Relaxed surfaces of GdGaO3 (Pnma)

Miller indices refer to the conventional cell with roughly a = 5.5 Å, b = 7.6 Å, c = 5.3 Å. A slab's termination, or an adsorbate's site, needn't be the most stable one. Unless it was free, the lattice is the bulk crystal's, which may come from another functional.

A (100) slab with OH added as an adsorbate (Ga8Gd8HO25, net moment 1 μB), relaxed in r2SCAN with the first 28 atoms held:
42
Lattice="5.3224 0 0 0 7.6139 0 0 0 25.9139" pbc="T T F"
O 3.614 3.947 6.648
O 3.614 7.474 6.648
Gd 2.809 1.903 7.256
O 0.528 5.71 7.29
O 5.026 1.903 7.608
Ga 5.207 3.937 7.645
Ga 5.207 7.484 7.645
Gd 2.713 5.71 7.736
O 1.568 0.36 8.584
O 1.568 3.447 8.584
O 4.293 4.192 9.312
O 4.293 7.229 9.312
Gd 0.136 1.903 9.928
O 2.128 5.71 10.117
O 3.155 1.903 10.346
Ga 2.645 3.844 10.281
Ga 2.645 7.577 10.281
Gd 5.253 5.71 10.757
O 1.071 0.374 11.406
O 1.071 3.433 11.406
O 3.732 4.181 12.008
O 3.732 7.24 12.008
Gd 2.592 1.903 12.657
Ga 5.307 0.037 13.133
Ga 5.307 3.77 13.133
O 0.494 5.71 13.068
O 4.789 1.903 13.297
Gd 2.797 5.71 13.486
O 1.631 0.422 14.106
O 1.611 3.418 14.22
O 4.265 4.201 14.758
O 4.257 7.264 14.815
Gd 0.089 1.824 15.589
O 2.301 5.776 15.724
Ga 2.547 0.123 15.787
Ga 2.853 3.77 16.003
O 3.263 1.863 16.141
Gd 0.08 5.755 16.189
O 1.069 3.611 16.609
O 0.949 0.181 16.794
O 3.881 4.484 17.494
H 4.118 3.829 18.156
